Relaxed surfaces of Mg2AsN3 (Cmc21)

Miller indices refer to the conventional cell with roughly a = 10.0 Å, b = 5.8 Å, c = 5.1 Å. A slab's termination, or an adsorbate's site, needn't be the most stable one. Unless it was free, the lattice is the bulk crystal's, which may come from another functional.

A (010) slab (8 As, 16 Mg and 24 N atoms), relaxed in r2SCAN:
48
Lattice="5.0201 0 0 0 9.9225 0 0 0 24.2918" pbc="T T F"
N 1.849 0 7.221
Mg 0.039 3.293 7.49
N 2.049 3.468 7.483
N 2.049 6.455 7.483
Mg 0.039 6.63 7.49
As 0.231 0 7.698
N 4.534 1.49 8.223
N 4.534 8.433 8.223
Mg 2.5 1.655 8.256
As 2.458 4.961 8.27
Mg 2.5 8.268 8.256
N 4.327 4.961 8.501
N 1.814 4.961 10.047
As 5.005 4.961 10.241
N 2.04 1.487 10.336
Mg 4.979 1.665 10.273
Mg 4.979 8.258 10.273
N 2.04 8.436 10.336
N 4.545 3.485 11.073
N 4.545 6.437 11.073
As 2.466 0 11.166
Mg 2.466 3.322 11.19
Mg 2.466 6.601 11.19
N 4.312 0 11.395
N 1.802 0 12.897
As 4.976 0 13.126
Mg 4.976 3.322 13.101
Mg 4.976 6.601 13.101
N 2.035 3.485 13.219
N 2.035 6.437 13.219
N 4.55 1.487 13.956
Mg 2.469 1.665 14.018
Mg 2.469 8.258 14.018
N 4.55 8.436 13.956
As 2.495 4.961 14.051
N 4.324 4.961 14.245
N 1.817 4.961 15.791
Mg 5.01 1.655 16.036
As 4.968 4.961 16.022
Mg 5.01 8.268 16.036
N 2.024 1.49 16.068
N 2.024 8.433 16.068
As 2.741 0 16.593
Mg 2.549 3.293 16.802
N 4.559 3.468 16.809
N 4.559 6.455 16.809
Mg 2.549 6.63 16.802
N 4.359 0 17.07

A (100) slab (6 As, 12 Mg and 18 N atoms), relaxed in r2SCAN:
36
Lattice="5.0201 0 0 0 5.7392 0 0 0 27.5406" pbc="T T F"
Mg 2.54 0.892 7.277
N 4.569 1.068 7.281
N 2.059 4.672 7.281
Mg 0.03 4.847 7.277
As 4.994 1.899 8.765
N 1.822 2.113 8.789
N 4.332 3.626 8.789
As 2.484 3.84 8.765
N 4.569 1.086 10.275
N 2.059 4.654 10.275
Mg 2.481 0.939 10.457
Mg 4.991 4.8 10.457
Mg 4.993 1.933 12.113
Mg 2.482 3.806 12.113
N 2.056 1.789 12.287
N 4.566 3.951 12.287
N 4.335 0.762 13.77
As 2.49 0.957 13.77
As 5 4.783 13.77
N 1.825 4.977 13.77
N 2.056 1.789 15.254
N 4.566 3.951 15.254
Mg 4.993 1.933 15.427
Mg 2.482 3.806 15.427
Mg 2.481 0.939 17.083
Mg 4.991 4.8 17.083
N 4.569 1.086 17.265
N 2.059 4.654 17.265
As 4.994 1.899 18.775
N 1.822 2.113 18.752
N 4.332 3.626 18.752
As 2.484 3.84 18.775
Mg 2.54 0.892 20.263
N 4.569 1.068 20.259
N 2.059 4.672 20.259
Mg 0.03 4.847 20.263

A (110) slab (6 As, 12 Mg and 18 N atoms), relaxed in r2SCAN:
36
Lattice="5.0201 0 0 0 5.7314 0 0 0 27.9199" pbc="T T F"
N 1.827 3.906 7.224
N 4.553 2.058 7.295
Mg 2.544 2.022 7.367
As 0.194 3.611 7.618
N 4.528 4.662 8.836
Mg 5 0.909 8.935
Mg 2.486 4.762 8.972
N 2.054 1.041 9.14
As 2.478 1.898 10.619
N 2.042 3.599 10.674
Mg 4.976 3.801 10.677
N 4.325 1.779 10.792
N 1.811 1.028 12.106
As 4.987 0.938 12.292
Mg 2.469 4.75 12.332
N 4.551 4.97 12.307
N 4.556 1.816 13.751
Mg 2.471 1.877 13.95
Mg 4.981 3.823 13.97
N 2.046 3.884 14.169
N 2.041 0.73 15.613
Mg 4.979 0.95 15.588
As 2.477 4.762 15.628
N 4.321 4.672 15.814
N 1.815 3.921 17.128
Mg 2.466 1.899 17.243
N 4.552 2.101 17.246
As 4.988 3.802 17.301
N 4.564 4.658 18.78
Mg 4.996 0.938 18.948
Mg 2.49 4.791 18.985
N 2.018 1.038 19.084
As 2.705 2.089 20.302
N 2.043 3.641 20.625
Mg 0.034 3.678 20.553
N 4.337 1.794 20.696

A (100) slab (10 As, 20 Mg and 30 N atoms), relaxed in r2SCAN with the first 20 atoms held:
60
Lattice="5.0201 0 0 0 5.7392 0 0 0 37.4631" pbc="T T F"
N 2.063 1.785 15.249
N 4.573 3.954 15.249
Mg 5.001 1.936 15.419
Mg 2.491 3.803 15.419
Mg 2.491 0.934 17.083
Mg 5.001 4.805 17.083
N 4.573 1.085 17.253
N 2.063 4.654 17.253
As 5.006 1.917 18.732
N 1.822 2.116 18.732
N 4.332 3.623 18.732
As 2.496 3.822 18.732
N 4.573 1.085 20.21
N 2.063 4.654 20.21
Mg 2.491 0.934 20.381
Mg 5.001 4.805 20.381
Mg 5.001 1.936 22.044
Mg 2.491 3.803 22.044
N 2.063 1.785 22.214
N 4.573 3.954 22.214
Mg 2.545 0.893 7.272
N 4.575 1.068 7.276
N 2.065 4.671 7.276
Mg 0.035 4.847 7.272
As 5 1.899 8.76
N 1.828 2.114 8.784
N 4.338 3.625 8.784
As 2.49 3.84 8.76
N 4.575 1.086 10.269
N 2.065 4.653 10.269
Mg 2.487 0.939 10.452
Mg 4.997 4.8 10.452
Mg 4.999 1.933 12.107
Mg 2.489 3.806 12.107
N 2.062 1.788 12.281
N 4.572 3.951 12.281
N 4.343 0.763 13.764
As 2.498 0.955 13.764
As 5.008 4.784 13.764
N 1.833 4.976 13.764
N 4.343 0.763 23.699
As 2.498 0.955 23.699
As 5.008 4.784 23.699
N 1.833 4.976 23.699
N 2.062 1.788 25.182
N 4.572 3.951 25.182
Mg 4.999 1.933 25.356
Mg 2.489 3.806 25.356
Mg 2.487 0.939 27.011
Mg 4.997 4.8 27.011
N 4.575 1.086 27.194
N 2.065 4.653 27.194
As 5 1.899 28.703
N 1.828 2.114 28.679
N 4.338 3.625 28.679
As 2.49 3.84 28.703
Mg 2.545 0.893 30.191
N 4.575 1.068 30.188
N 2.065 4.671 30.188
Mg 0.035 4.847 30.191

A (010) slab (12 As, 24 Mg and 36 N atoms), relaxed in r2SCAN with the first 24 atoms held:
72
Lattice="5.0201 0 0 0 9.9225 0 0 0 30.031" pbc="T T F"
N 1.822 0 12.899
As 5.006 0 13.099
Mg 5.001 3.312 13.08
Mg 5.001 6.61 13.08
N 2.063 3.482 13.231
N 2.063 6.44 13.231
N 4.573 1.479 13.931
N 4.573 8.444 13.931
Mg 2.491 1.649 14.082
As 2.496 4.961 14.063
Mg 2.491 8.273 14.082
N 4.332 4.961 14.262
N 1.822 4.961 15.769
Mg 5.001 1.649 15.949
Mg 5.001 8.273 15.949
As 5.006 4.961 15.968
N 2.063 1.479 16.1
N 2.063 8.444 16.1
N 4.573 3.482 16.8
N 4.573 6.44 16.8
As 2.496 0 16.932
Mg 2.491 3.312 16.951
Mg 2.491 6.61 16.951
N 4.332 0 17.132
N 1.87 0 7.215
Mg 0.059 3.294 7.481
N 2.069 3.469 7.481
N 2.069 6.454 7.481
Mg 0.059 6.629 7.481
As 0.251 0 7.688
N 4.554 1.49 8.213
N 4.554 8.432 8.213
Mg 2.519 1.654 8.255
As 2.478 4.961 8.269
Mg 2.519 8.268 8.255
N 4.348 4.961 8.495
N 1.837 4.961 10.047
As 0.008 4.961 10.233
N 2.061 1.486 10.334
Mg 5 1.666 10.261
Mg 5 8.257 10.261
N 2.061 8.436 10.334
N 4.566 3.486 11.065
N 4.566 6.437 11.065
As 2.484 0 11.168
Mg 2.486 3.318 11.199
Mg 2.486 6.605 11.199
N 4.334 0 11.38
N 1.824 0 18.651
Mg 4.996 3.318 18.832
Mg 4.996 6.605 18.832
As 4.995 0 18.863
N 2.056 3.486 18.966
N 2.056 6.437 18.966
N 4.571 1.486 19.697
N 4.571 8.436 19.697
Mg 2.49 1.666 19.77
As 2.518 4.961 19.798
Mg 2.49 8.257 19.77
N 4.347 4.961 19.984
N 1.838 4.961 21.536
N 2.044 1.49 21.818
Mg 0.009 1.654 21.776
As 4.988 4.961 21.762
Mg 0.009 8.268 21.776
N 2.044 8.432 21.818
As 2.761 0 22.343
Mg 2.569 3.294 22.55
Mg 2.569 6.629 22.55
N 4.579 3.469 22.55
N 4.579 6.454 22.55
N 4.38 0 22.816

A (113) slab (14 As, 28 Mg and 42 N atoms), relaxed in r2SCAN with the first 32 atoms held:
84
Lattice="5.736 0 0 2.8416 15.745 0 0 0 25.1776" pbc="T T F"
Mg 1.9 6.377 10.593
N 6.478 4.669 10.712
Mg 3.821 13.43 10.87
N 4.976 11.714 10.991
As 4.777 4.788 11.132
N 3.91 3.261 11.187
N 7.538 10.251 11.238
As 6.677 11.875 11.398
N 1.057 1.271 11.612
Mg 1.897 3.231 11.655
Mg 3.818 10.284 11.932
N 4.685 8.411 12.106
Mg 4.777 1.666 12.184
N 6.461 15.703 12.302
Mg 6.698 8.719 12.46
N 2.117 7.003 12.581
As 1.918 0.077 12.723
N 4.679 5.54 12.829
N 3.892 14.295 12.777
As 3.818 7.164 12.988
N 6.776 12.305 13.202
Mg 7.615 14.265 13.246
Mg 6.695 5.573 13.522
N 1.826 3.7 13.697
Mg 4.759 12.699 13.774
N 3.601 10.991 13.893
Mg 3.839 4.007 14.051
N 4.994 2.292 14.172
As 7.636 11.11 14.314
N 1.82 0.828 14.419
N 6.769 9.584 14.368
As 0.959 2.452 14.579
N 4.66 6.79 7.341
Mg 3.818 8.497 7.391
N 6.383 14.256 7.513
Mg 3.585 0.512 7.879
N 2.144 5.352 7.91
Mg 6.557 6.797 7.879
N 3.817 12.597 8.002
N 4.757 3.908 8.07
As 4.828 13.927 8.129
As 3.872 5.419 8.158
N 6.701 10.707 8.383
Mg 7.544 12.568 8.388
Mg 0.993 3.826 8.554
N 2.033 1.866 8.752
Mg 4.796 11.019 9.015
N 3.55 9.402 9.103
Mg 3.911 2.635 9.325
N 4.977 0.772 9.376
As 1.785 9.587 9.453
N 6.754 7.983 9.566
As 0.973 0.839 9.73
N 4.651 14.925 9.675
N 3.928 5.98 10.056
Mg 4.728 7.913 10.079
Mg 6.734 14.994 10.399
N 7.536 13.136 10.487
N 3.91 7.587 14.801
Mg 4.751 9.596 14.782
Mg 3.835 0.78 15.03
N 7.554 14.741 15.275
Mg 1.846 7.966 15.411
N 6.468 6.231 15.475
Mg 3.838 14.999 15.703
N 5.002 13.336 15.838
N 7.532 11.826 15.948
N 3.939 4.861 16.019
As 4.793 6.448 15.979
Mg 1.942 4.848 16.226
As 6.737 13.461 16.283
N 1.111 2.94 16.408
Mg 4.782 3.155 16.678
Mg 3.619 12.216 16.929
N 3.675 1.505 17.127
N 4.639 10.334 17.091
Mg 6.658 10.371 17.12
N 2.112 8.782 17.334
As 3.797 8.848 17.442
As 1.949 1.625 17.456
N 4.769 7.394 17.496
N 1 0.235 17.626
N 7.461 13.588 17.888
Mg 7.624 15.578 17.868

A (203) slab (14 As, 28 Mg and 42 N atoms), relaxed in r2SCAN with the first 31 atoms held:
84
Lattice="5.7448 0 0 -2.8724 15.7233 0 0 0 25.7833" pbc="T T F"
Mg 0.936 3.17 10.874
Mg -0.936 10.258 11.136
N 3.954 8.384 11.311
As 3.83 1.608 11.405
N 4.663 0.063 11.467
N 0.761 6.904 11.565
Mg 1.936 8.68 11.669
Mg 0.936 0.045 11.931
N -1.082 13.894 12.107
As -0.957 7.118 12.2
N 3.954 5.573 12.262
N 2.111 12.414 12.36
Mg 0.936 14.19 12.465
Mg 1.936 5.555 12.726
N 1.082 3.681 12.902
As -1.915 12.628 12.996
N -1.082 11.083 13.057
N 3.634 2.2 13.156
Mg 4.808 3.977 13.26
Mg 0.936 11.065 13.521
N 1.79 9.191 13.697
As 1.915 2.415 13.791
N 1.082 0.87 13.852
N -0.761 7.71 13.951
Mg 3.809 9.487 14.055
Mg 4.808 0.851 14.317
N 1.082 14.701 14.492
N 1.79 6.38 14.647
As 0.957 7.925 14.586
N -2.111 13.22 14.746
Mg -0.936 14.997 14.85
Mg -0.924 14.494 7.516
N 2.242 10.725 7.608
N -1.049 12.525 7.566
Mg 0.85 12.062 7.876
N 0.961 2.255 8.202
As -1.927 11.097 8.222
N 3.376 0.334 8.262
Mg 0.791 4.24 8.307
N -0.896 9.663 8.491
Mg 4.8 1.766 8.573
Mg 1.131 9.374 8.681
As 1.846 0.951 9.014
N -0.556 5.916 9.024
N 1.96 7.607 9.091
Mg 3.995 7.811 9.146
N -1.989 15.159 9.095
Mg 1.794 14.897 9.552
N 1.044 13.039 9.714
As 1.007 6.345 9.817
N 1.863 4.777 9.928
N -2.108 11.646 10.047
Mg -1.015 13.398 10.066
Mg 3.872 4.792 10.259
N 4.649 2.827 10.416
As 1.936 11.808 10.626
N 1.092 10.275 10.721
N 2.099 1.423 10.816
Mg 3.847 6.352 15.021
N 4.684 4.483 15.336
N 1.086 11.882 15.437
As 1.912 13.435 15.399
N 2.112 2.98 15.548
Mg 0.956 4.723 15.542
Mg -0.903 11.834 16.019
N -1.79 9.966 16.075
N 4.652 1.657 16.24
As 3.823 3.195 16.214
Mg 1.967 10.271 16.233
N 0.787 8.541 16.345
Mg 0.876 1.623 16.861
N -1.038 15.535 16.929
N 3.963 7.182 16.989
N 2.185 14.192 17.045
Mg 3.815 0.041 17.113
As -0.958 8.778 17.119
Mg 1.973 7.061 17.151
As -1.837 14.092 17.507
N 1.037 5.391 17.7
Mg -0.963 5.5 17.723
N 3.521 3.956 17.844
N -1.151 12.626 17.895
As 1.792 3.92 18.286
N 1.001 2.521 18.689

A (112) slab (10 As, 20 Mg and 30 N atoms), relaxed in r2SCAN with the first 24 atoms held:
60
Lattice="5.736 0 0 -0.0176 11.1477 0 0 0 25.2775" pbc="T T F"
Mg 4.774 0.121 10.546
Mg 3.839 5.667 10.56
N 3.916 9.322 10.782
N 4.994 3.986 10.924
As 0.959 4.203 11.304
Mg 1.9 9.794 11.292
N 1.82 2.573 11.378
N 0.742 8.121 11.653
Mg 3.836 2.705 12.06
As 4.777 8.298 12.053
N 3.91 6.795 12.324
N 4.703 0.876 12.5
Mg 0.98 1.231 12.806
Mg 1.897 6.832 12.792
N 1.057 4.886 13.029
N 2.117 10.698 13.171
Mg 4.777 5.358 13.539
N 4.679 9.285 13.624
As 3.818 10.915 13.551
N 3.619 3.684 13.9
As 1.918 3.862 14.299
Mg 0.959 9.416 14.306
N 1.051 2.359 14.571
N 1.826 7.587 14.746
N 0.81 5.945 7.53
Mg 3.845 0.406 7.785
As 4.902 5.832 7.812
N 3.872 4.478 7.903
N 4.644 9.83 8.01
Mg 1.889 4.397 8.219
N 1 2.543 8.473
Mg 0.799 10.006 8.519
N 2.075 8.593 8.753
Mg 4.84 3.07 9.032
As 3.754 8.687 9.009
N 4.581 7.062 9.169
N 3.591 1.449 9.422
Mg 1.009 7.067 9.533
As 1.821 1.656 9.726
N 1.041 0.113 10.132
N 1.841 5.301 10.286
Mg 4.784 2.26 14.862
Mg 3.83 7.943 14.923
N 3.942 0.404 15.302
N 4.976 6.293 15.583
Mg 1.887 0.819 15.802
N 1.826 4.83 15.885
As 1.038 6.513 15.903
Mg 3.849 4.732 16.142
N 0.748 10.308 16.161
As 4.804 10.541 16.616
N 3.914 9.022 16.799
N 4.749 3.175 16.987
Mg 0.979 3.368 17.072
Mg 1.932 8.956 17.108
Mg 4.923 7.475 17.495
N 2.162 1.91 17.612
N 1.145 7.134 17.559
As 3.841 1.87 17.698
N 4.682 0.411 18.09

A (101) slab (10 As, 20 Mg and 30 N atoms), relaxed in r2SCAN with the first 20 atoms held:
60
Lattice="5.7448 0 0 0 11.1341 0 0 0 25.087" pbc="T T F"
As 3.83 2.271 10.908
As 4.787 7.839 10.908
N 4.663 0.751 11.189
N 3.954 6.318 11.189
Mg 0.936 0.799 11.652
Mg 1.936 6.366 11.652
N 1.082 4.536 12.093
N 1.79 10.103 12.093
Mg 4.808 4.881 12.405
Mg 3.809 10.448 12.405
N 3.634 3.107 12.556
N 4.984 8.674 12.556
As 1.915 3.411 13.154
As 0.957 8.978 13.154
N 1.082 1.89 13.435
N 1.79 7.457 13.435
Mg 4.808 1.938 13.898
Mg 3.809 7.505 13.898
N 3.954 0.108 14.339
N 4.663 5.675 14.339
Mg 0.834 4.454 7.489
Mg 2.038 10.021 7.489
N 1.009 2.479 7.644
N 1.864 8.046 7.644
N 3.413 0.557 7.965
N 5.204 6.124 7.965
Mg 4.855 2.004 8.086
Mg 3.762 7.571 8.086
As 1.883 1.278 8.619
As 0.99 6.845 8.619
N 1.959 5.349 8.903
N 0.913 10.916 8.903
Mg 3.925 5.153 9.423
Mg 4.692 10.72 9.423
N 4.694 3.3 9.746
N 3.923 8.867 9.746
Mg 0.997 3.772 10.178
Mg 1.876 9.34 10.178
N 2.112 2.011 10.32
N 0.761 7.578 10.32
Mg 1.939 0.457 14.636
Mg 0.933 6.024 14.636
N 2.105 4.242 14.79
N 0.768 9.809 14.79
As 3.831 4.57 15.433
As 4.786 10.137 15.433
N 4.648 3.035 15.674
N 3.969 8.602 15.674
Mg 0.877 3.082 16.301
Mg 1.996 8.65 16.301
N 1.839 1.294 16.596
N 1.033 6.862 16.596
Mg 3.81 1.586 16.813
Mg 4.807 7.154 16.813
N 5.064 0.011 16.921
N 3.553 5.578 16.921
As 1.825 5.528 17.406
As 1.047 11.095 17.406
N 1.149 4.14 18.011
N 1.724 9.707 18.011

A (113) slab (14 As, 28 Mg and 42 N atoms), relaxed in r2SCAN with the first 33 atoms held:
84
Lattice="5.736 0 0 2.8416 15.745 0 0 0 26.1404" pbc="T T F"
N 4.679 5.54 10.868
As 3.818 7.164 11.027
N 6.776 12.305 11.242
Mg 7.615 14.265 11.285
Mg 6.695 5.573 11.562
N 1.826 3.7 11.736
Mg 4.759 12.699 11.813
N 3.601 10.991 11.932
Mg 3.839 4.007 12.09
N 4.994 2.292 12.211
N 6.769 9.584 12.407
As 7.636 11.11 12.353
N 1.82 0.828 12.458
As 0.959 2.452 12.618
N 3.916 7.594 12.832
Mg 4.756 9.554 12.875
Mg 3.836 0.861 13.152
N 7.544 14.733 13.326
Mg 1.9 7.988 13.404
N 6.478 6.28 13.522
Mg 3.821 15.041 13.681
N 4.976 13.326 13.802
As 4.777 6.399 13.943
N 3.91 4.872 13.998
N 7.538 11.862 14.049
As 6.677 13.486 14.209
N 1.057 2.882 14.423
Mg 1.897 4.842 14.466
Mg 3.818 11.895 14.743
N 4.685 10.022 14.917
Mg 4.777 3.277 14.995
N 3.619 1.569 15.113
Mg 6.698 10.33 15.271
N 3.714 9.468 7.294
As 2.123 9.353 7.82
N 6.791 8.037 7.947
Mg 4.783 7.893 8.031
N 3.889 6.075 8.148
Mg 1.916 6.265 8.576
N 7.645 13.356 8.684
Mg 7.695 15.352 8.824
N 6.425 4.669 8.908
Mg 3.866 13.236 9.017
As 4.681 4.845 9.113
N 5.089 11.754 9.081
N 3.801 3.336 9.346
N 1.897 10.393 9.314
As 6.764 12.014 9.391
N 0.812 1.094 9.533
Mg 1.778 3.075 9.543
Mg 3.934 10.306 9.902
N 4.684 8.424 10.173
N 3.604 0.086 10.334
Mg 4.745 1.837 10.278
Mg 6.703 8.725 10.423
As 1.841 0.136 10.651
N 2.108 7.011 10.669
N 3.914 14.285 10.801
As 1.901 1.716 15.544
N 2.099 8.633 15.599
N 1.057 0.146 15.681
N 4.674 7.135 15.656
Mg 4.759 0.072 15.925
As 3.899 8.796 15.924
Mg 6.697 7.01 15.986
N 6.789 13.87 16.023
N 1.81 5.312 16.511
Mg 4.745 14.191 16.619
Mg 3.797 5.525 16.65
N 3.613 12.503 16.704
N 4.991 3.953 16.976
N 1.817 2.458 17.229
N 6.786 11.17 17.227
As 7.678 12.71 17.208
Mg 4.796 11.058 17.495
Mg 3.836 2.45 17.614
As 0.949 4.16 17.658
N 4.037 9.183 17.651
Mg 2.082 9.535 17.689
N 4.725 0.714 18.125
Mg 0.987 0.78 18.091
N 5.01 15.009 18.554
As 6.691 15.042 18.627
N 7.622 13.582 18.766

A (011) slab (24 As, 48 Mg and 72 N atoms), relaxed in r2SCAN with the first 54 atoms held:
144
Lattice="9.9299 0 0 0 15.2798 0 0 0 25.6931" pbc="T T F"
As 0 4.109 10.947
As 0 11.749 10.947
Mg 3.315 4.127 10.959
Mg 6.615 4.127 10.959
Mg 3.315 11.767 10.959
Mg 6.615 11.767 10.959
N 0 5.844 11.576
N 0 13.484 11.576
N 3.481 5.931 11.963
N 6.448 5.931 11.963
N 3.481 13.571 11.963
N 6.448 13.571 11.963
Mg 1.65 1.715 12.194
As 4.965 1.729 12.209
Mg 8.28 1.715 12.194
Mg 1.65 9.355 12.194
As 4.965 9.369 12.209
Mg 8.28 9.355 12.194
N 3.481 2.644 12.43
N 6.448 2.644 12.43
N 3.481 10.283 12.43
N 6.448 10.283 12.43
N 0 3.039 12.466
N 0 10.679 12.466
As 4.965 6.269 12.841
As 4.965 13.909 12.841
Mg 1.65 6.287 12.852
Mg 8.28 6.287 12.852
Mg 1.65 13.927 12.852
Mg 8.28 13.927 12.852
N 4.965 0.364 13.469
N 4.965 8.004 13.469
N 1.484 0.451 13.857
N 8.446 0.451 13.857
N 1.484 8.091 13.857
N 8.446 8.091 13.857
As 0 3.889 14.103
Mg 3.315 3.875 14.087
Mg 6.615 3.875 14.087
As 0 11.529 14.103
Mg 3.315 11.515 14.087
Mg 6.615 11.515 14.087
N 1.484 4.803 14.324
N 8.446 4.803 14.324
N 1.484 12.443 14.324
N 8.446 12.443 14.324
N 4.965 5.199 14.359
N 4.965 12.839 14.359
As 0 0.789 14.734
Mg 3.315 0.807 14.746
Mg 6.615 0.807 14.746
As 0 8.429 14.734
Mg 3.315 8.447 14.746
Mg 6.615 8.447 14.746
As 0.013 15.224 7.206
Mg 4.963 15.179 7.558
Mg 4.966 7.456 7.718
N 0.001 1.513 7.825
N 0 10.813 7.941
N 3.492 13.44 8.245
N 6.438 13.439 8.243
As 4.965 4.802 8.252
N 3.523 9.049 8.293
N 6.405 9.053 8.288
Mg 1.473 12.422 8.326
Mg 8.46 12.426 8.324
N 3.534 1.206 8.388
N 6.391 1.207 8.387
N 3.587 5.947 8.535
N 6.343 5.947 8.535
As 4.966 12.593 8.519
Mg 1.679 5.305 8.594
Mg 8.252 5.306 8.595
N 0.001 6.384 8.647
N 0.006 13.994 8.626
Mg 1.607 9.57 8.921
Mg 8.321 9.571 8.919
Mg 1.678 1.901 9.019
Mg 8.25 1.899 9.015
As 4.964 9.58 9.097
As 4.963 1.887 9.175
N 4.964 3.604 9.766
N 4.965 11.335 9.778
N 1.493 3.76 10.024
N 8.438 3.76 10.023
N 1.515 11.416 10.121
N 8.416 11.419 10.12
As 0 7.192 10.213
Mg 3.305 7.281 10.2
Mg 6.625 7.277 10.205
Mg 3.276 14.938 10.15
Mg 6.651 14.938 10.155
As 9.928 14.836 10.314
N 1.46 8.152 10.512
N 8.469 8.153 10.506
N 1.466 0.46 10.575
N 8.463 0.461 10.567
N 4.965 8.518 10.644
N 4.962 0.805 10.694
N 0.002 2.517 15.379
N 9.926 10.158 15.35
Mg 1.576 13.938 15.679
N 3.453 2.544 15.829
N 6.476 2.586 15.75
N 3.478 10.205 15.836
N 6.525 10.31 15.794
Mg 1.624 6.081 15.919
Mg 8.306 13.737 15.942
As 5.054 5.99 16.015
Mg 8.239 6.037 15.999
As 5.028 13.602 16.042
N 6.458 7.006 16.2
N 9.92 7.334 16.212
N 9.894 15.025 16.238
N 6.471 14.575 16.251
N 3.508 6.867 16.41
N 3.436 14.47 16.393
Mg 1.595 10.464 16.609
As 5.014 2.888 16.739
Mg 8.222 3.038 16.724
Mg 1.625 3.061 16.677
Mg 8.349 10.539 16.725
As 5.038 10.521 16.775
N 5.006 4.648 17.224
N 4.872 12.286 17.279
N 9.724 12.264 17.264
N 1.008 12.447 17.363
Mg 3.346 0.941 17.593
N 8.602 4.798 17.602
Mg 3.38 8.548 17.623
Mg 6.563 0.747 17.73
As 9.91 0.825 17.738
N 1.529 4.848 17.709
Mg 3.027 12.868 17.736
As 0.006 8.266 17.822
Mg 6.603 8.324 17.77
Mg 3.369 5.362 18.031
N 1.496 1.439 18.103
N 8.393 1.411 18.129
N 1.508 9.026 18.072
N 8.44 9.014 18.109
N 4.99 1.852 18.156
N 5.031 9.473 18.172
As 0.013 5.404 18.436

A (112) slab (20 As, 40 Mg and 60 N atoms), relaxed in r2SCAN with the first 44 atoms held:
120
Lattice="11.1477 0 0 0.0181 11.4719 0 0 0 25.5529" pbc="T T F"
N 9.325 1.805 10.782
N 9.334 7.541 10.782
N 3.987 0.736 10.924
N 3.996 6.472 10.924
Mg 9.8 3.82 11.292
As 4.211 4.77 11.304
Mg 9.809 9.556 11.292
As 4.22 10.506 11.304
N 2.579 3.912 11.378
N 2.588 9.648 11.378
N 8.128 4.981 11.653
N 8.138 10.717 11.653
As 8.3 0.946 12.053
Mg 2.708 1.896 12.06
As 8.309 6.682 12.053
Mg 2.717 7.632 12.06
N 6.798 1.815 12.324
N 6.807 7.551 12.324
N 0.877 1.032 12.5
N 0.886 6.768 12.5
Mg 6.838 3.828 12.792
Mg 1.238 4.754 12.806
Mg 6.847 9.564 12.792
Mg 1.247 10.49 12.806
N 4.894 4.671 13.029
N 4.903 10.407 13.029
N 10.703 3.602 13.171
N 10.713 9.338 13.171
Mg 5.36 0.951 13.539
Mg 5.369 6.687 13.539
N 9.286 1.043 13.624
As 10.918 1.901 13.551
N 9.295 6.779 13.624
As 10.927 7.636 13.551
N 3.688 2.111 13.9
N 3.697 7.847 13.9
As 3.868 3.812 14.299
Mg 9.424 4.762 14.306
As 3.877 9.548 14.299
Mg 9.433 10.498 14.306
N 2.366 4.681 14.571
N 2.375 10.417 14.571
N 7.593 3.898 14.746
N 7.602 9.634 14.746
N 5.803 4.934 7.435
As 6.282 1.609 7.466
As 5.865 6.567 7.784
N 4.569 7.691 7.869
Mg 0.81 0.854 8.01
N 4.673 1.862 7.968
Mg 0.778 6.571 8.008
N 9.978 0.915 8.08
N 9.927 6.694 8.094
Mg 4.25 3.896 8.178
N 2.38 4.926 8.433
Mg 4.217 9.57 8.373
Mg 9.827 4.736 8.481
Mg 9.889 10.444 8.455
N 2.437 10.672 8.455
N 8.396 3.444 8.634
N 8.376 9.268 8.667
N 7.1 0.964 9.042
As 8.768 1.796 8.995
As 8.721 7.608 8.989
Mg 3.249 1.014 9.111
Mg 3.221 6.702 9.087
N 7.091 6.742 9.153
N 1.531 2.145 9.377
N 1.534 7.881 9.367
Mg 7.035 4.641 9.573
As 1.61 3.908 9.703
As 1.618 9.64 9.706
Mg 7.156 10.458 9.782
N 0.052 4.697 10.046
N 0.074 10.426 10.047
N 5.228 3.875 10.203
N 5.282 9.661 10.174
Mg 5.703 1.87 10.48
Mg 5.718 7.642 10.543
Mg 0.108 1.008 10.597
Mg 0.098 6.738 10.589
Mg 2.305 6.673 14.915
Mg 2.441 0.963 14.985
Mg 7.96 1.861 15.027
Mg 7.992 7.658 14.992
N 0.504 1.759 15.241
N 0.412 7.502 15.294
N 6.262 0.768 15.412
N 6.352 6.502 15.594
Mg 0.793 3.81 15.838
N 4.808 3.965 15.841
As 6.455 4.71 15.801
Mg 0.909 9.569 15.854
N 4.882 9.657 15.867
As 6.568 10.558 15.891
N 10.384 10.634 16.118
N 10.243 4.95 16.214
Mg 4.808 7.653 16.214
As 10.681 0.833 16.555
Mg 5.21 2.069 16.645
As 10.547 6.637 16.643
N 9.216 1.734 16.752
N 9.026 7.539 16.87
N 3.231 6.693 16.978
N 3.454 1.065 17.071
Mg 8.853 3.643 17.117
Mg 3.355 4.724 17.085
Mg 8.944 9.58 17.107
Mg 3.524 10.536 17.168
Mg 7.538 6.392 17.538
N 7.198 10.54 17.543
N 1.887 3.534 17.612
N 6.948 4.46 17.552
N 2.051 9.295 17.623
As 2.035 1.853 17.705
N 6.85 2.967 17.7
As 1.944 7.62 17.703
Mg 7.611 1.09 17.772
N 0.706 0.764 17.922
N 0.471 6.791 18.074
